Relaxed point defects in LaIrS3 (Pnma)

Each is one defect in a periodic cell, named by the atoms that it adds and removes. Nearby atoms may have rearranged, and its site needn't be the most stable one. Unless it was free, the lattice is the bulk crystal's, which may come from another functional.

Ca in place of one La atom (CaIr32La31S96, charge -1), relaxed in r2SCAN:
160
Lattice="0 -15.3089 0 15.8279 0 0 7.9139 -7.6545 12.9917" pbc="T T T"
S 5.211 -14.354 0.002
S 13.125 -14.354 0.005
S 5.205 -10.533 0.01
S 13.126 -10.525 0.004
S 5.198 -6.699 0.01
S 5.205 -2.866 0.01
S 13.126 -2.873 0.004
Ir 1.377 -14.351 0.635
Ir 9.295 -14.352 0.633
Ir 1.38 -10.524 0.638
Ir 9.292 -10.514 0.637
Ir 1.38 -6.697 0.64
Ir 9.275 -6.697 0.644
Ir 1.38 -2.869 0.638
Ir 9.292 -2.88 0.637
S 7.942 -12.438 1.269
S 15.855 -12.437 1.27
S 7.935 -8.611 1.272
S 15.858 -8.61 1.275
S 7.935 -4.783 1.272
S 15.857 -4.784 1.275
S 7.943 -0.957 1.269
S 15.855 -0.956 1.27
La 4.777 -16.265 2.221
La 12.682 -16.273 2.214
La 4.776 -12.447 2.221
La 12.682 -12.439 2.214
La 4.776 -8.614 2.221
La 12.674 -8.604 2.195
La 4.776 -4.788 2.22
La 12.674 -4.799 2.195
S 2.529 -14.35 2.754
S 10.446 -14.351 2.752
S 2.536 -10.524 2.755
S 10.447 -10.52 2.754
S 2.535 -6.696 2.759
S 10.44 -6.697 2.759
S 2.535 -2.868 2.756
S 10.447 -2.872 2.753
S 6.496 -14.352 3.733
S 14.398 -14.353 3.74
S 6.49 -10.527 3.739
S 14.395 -10.525 3.737
S 6.489 -6.699 3.741
S 14.4 -6.7 3.739
S 6.49 -2.871 3.739
S 14.396 -2.873 3.737
La 8.724 -16.261 4.273
La 16.636 -16.263 4.275
La 8.725 -12.433 4.273
La 16.635 -12.43 4.275
La 8.727 -8.605 4.269
La 16.635 -8.61 4.271
La 8.728 -4.78 4.268
La 16.634 -4.775 4.271
S 3.983 -16.267 5.215
S 11.895 -16.268 5.224
S 3.983 -12.441 5.215
S 11.895 -12.441 5.225
S 3.982 -8.613 5.223
S 11.897 -8.614 5.223
S 3.982 -4.787 5.223
S 11.898 -4.786 5.223
Ir 5.327 -14.354 5.85
Ir 5.331 -18.18 5.854
Ir 13.246 -18.18 5.86
Ir 13.243 -14.354 5.86
Ir 5.331 -10.529 5.855
Ir 13.246 -10.528 5.86
Ir 5.333 -6.7 5.858
Ir 13.248 -6.7 5.86
S 9.166 -18.179 6.484
S 17.083 -18.179 6.478
S 6.663 -16.266 6.505
S 14.58 -16.265 6.51
S 9.162 -14.35 6.487
S 17.085 -14.35 6.474
S 6.663 -12.442 6.505
S 14.58 -12.444 6.51
S 9.166 -10.523 6.484
S 17.082 -10.522 6.479
S 6.666 -8.615 6.509
S 14.582 -8.616 6.51
S 9.168 -6.695 6.484
S 17.084 -6.696 6.48
S 6.666 -4.785 6.509
S 14.581 -4.784 6.51
Ir 10.501 -16.263 7.131
Ir 18.416 -16.26 7.121
Ir 10.501 -12.438 7.131
Ir 18.416 -12.44 7.121
Ir 10.504 -8.61 7.131
Ir 18.418 -8.611 7.13
Ir 10.505 -4.782 7.131
Ir 18.418 -4.781 7.13
S 11.853 -18.176 7.765
S 19.767 -18.174 7.76
S 11.851 -14.351 7.765
S 19.769 -14.35 7.759
S 11.853 -10.525 7.766
S 19.767 -10.527 7.76
S 11.855 -6.696 7.765
S 19.769 -6.696 7.764
La 7.098 -18.174 8.726
La 15.05 -18.169 8.722
La 7.072 -14.357 8.73
La 15.067 -14.357 8.737
La 7.097 -10.542 8.726
La 15.05 -10.547 8.722
La 7.104 -6.704 8.72
La 15.036 -6.703 8.718
S 9.347 -20.09 9.248
S 9.345 -16.261 9.248
S 17.279 -16.246 9.249
S 17.279 -12.458 9.249
S 9.345 -12.441 9.249
S 9.346 -8.612 9.248
S 17.27 -20.085 9.253
S 17.27 -8.618 9.253
S 13.309 -20.091 10.23
S 21.214 -20.09 10.236
S 13.304 -16.264 10.235
S 21.227 -16.266 10.239
S 13.303 -12.444 10.235
S 21.227 -12.443 10.239
S 13.31 -8.617 10.231
S 21.213 -8.62 10.237
La 11.064 -18.172 10.767
La 18.977 -18.111 10.771
La 11.062 -14.349 10.766
Ca 19.017 -14.349 10.754
La 18.976 -10.591 10.77
La 11.064 -10.524 10.768
La 11.067 -6.695 10.766
La 18.979 -6.694 10.773
S 7.897 -22.007 11.718
S 15.813 -22.007 11.719
S 7.901 -18.179 11.722
S 15.808 -18.172 11.724
S 7.898 -14.353 11.727
S 15.794 -14.353 11.731
S 7.901 -10.527 11.722
S 15.808 -10.535 11.724
Ir 14.461 -20.092 12.351
Ir 22.375 -20.093 12.352
Ir 14.448 -16.262 12.361
Ir 22.376 -16.263 12.355
Ir 14.448 -12.444 12.36
Ir 22.376 -12.443 12.354
Ir 14.462 -8.614 12.351
Ir 22.375 -8.613 12.352
S 10.628 -20.093 12.982
S 18.541 -20.084 12.975
S 10.628 -16.264 12.985
S 18.537 -16.243 12.971
S 21.026 -14.354 12.975
S 18.537 -12.458 12.973
S 10.628 -12.437 12.984
S 10.628 -8.608 12.983
S 18.541 -8.618 12.975
